Relaxed point defects in LaSi2 (I41/amd)

Each is one defect in a periodic cell, named by the atoms that it adds and removes. Nearby atoms may have rearranged, and its site needn't be the most stable one. Unless it was free, the lattice is the bulk crystal's, which may come from another functional.

One La vacancy (La17Si36), relaxed in r2SCAN:
53
Lattice="6.5713 6.5713 6.8333 6.5713 -6.5713 6.8333 26.285 0 13.6667" pbc="T T T"
Si 4.348 1.088 3.955
La 6.571 3.286 5.125
La 6.571 -1.121 5.159
Si 8.695 -3.286 6.301
Si 8.769 1.063 6.295
Si 8.775 3.286 7.345
Si 8.765 -1.126 7.378
La 10.96 -3.286 8.549
La 10.963 1.106 8.542
La 15.322 1.106 8.542
La 10.963 5.465 8.542
Si 13.143 -5.49 9.738
Si 13.143 -1.082 9.738
Si 17.554 -1.091 9.705
Si 13.143 3.286 9.714
Si 10.919 -1.088 10.789
Si 15.366 -1.088 10.789
Si 10.933 3.286 10.803
Si 15.352 3.286 10.803
La 17.549 -3.286 11.924
La 13.143 1.121 11.992
La 17.532 1.104 11.958
La 21.895 1.104 11.958
La 17.532 5.467 11.958
Si 19.714 -5.495 13.113
Si 15.34 -1.063 13.128
Si 19.714 -1.076 13.113
Si 24.087 -1.063 13.128
Si 19.714 3.286 13.137
Si 19.714 -3.286 14.202
Si 15.337 1.126 14.211
Si 19.714 1.096 14.23
Si 24.091 1.126 14.211
Si 19.714 5.476 14.23
La 21.893 -1.106 15.375
La 26.285 -1.103 15.367
La 21.896 3.286 15.383
Si 24.095 -3.286 16.52
Si 28.475 -3.286 16.52
Si 24.126 1.091 16.539
Si 28.444 1.091 16.539
Si 26.285 -3.286 17.613
Si 21.937 1.088 17.622
Si 26.285 1.162 17.615
Si 26.285 5.41 17.615
La 28.467 -1.104 18.792
La 28.45 3.286 18.758
Si 30.732 -3.286 19.968
Si 30.659 1.063 19.961
Si 30.662 -1.126 21.045
Si 30.652 3.286 21.012
La 32.856 1.103 22.201
Si 35.016 -1.091 23.372
